Relaxed surfaces of LiC (Immm)

Miller indices refer to the conventional cell with roughly a = 3.6 Å, b = 4.8 Å, c = 5.4 Å. A slab's termination, or an adsorbate's site, needn't be the most stable one. Unless it was free, the lattice is the bulk crystal's, which may come from another functional.

A (101) slab (10 C and 10 Li atoms), relaxed in r2SCAN:
20
Lattice="4.0313 0 0 -1.1468 3.8648 0 0 0 27.4668" pbc="T T F"
Li 0.547 2.601 7.227
C 0.368 0.505 7.734
C 2.505 3.369 7.734
Li 2.305 1.289 8.449
Li -1.029 3.777 10.02
C 2.039 0.708 10.736
C 2.786 1.709 10.736
Li 0.673 2.507 11.453
Li 2.536 1.116 13.017
C 0.424 1.913 13.733
C 1.171 2.914 13.733
Li -0.942 3.712 14.449
Li 0.922 2.321 16.014
C 0.703 0.255 16.731
C 2.84 3.119 16.731
Li 2.624 1.051 17.447
Li -0.71 3.539 19.018
C 2.374 0.458 19.733
C 3.121 1.459 19.733
Li 1.048 2.227 20.24
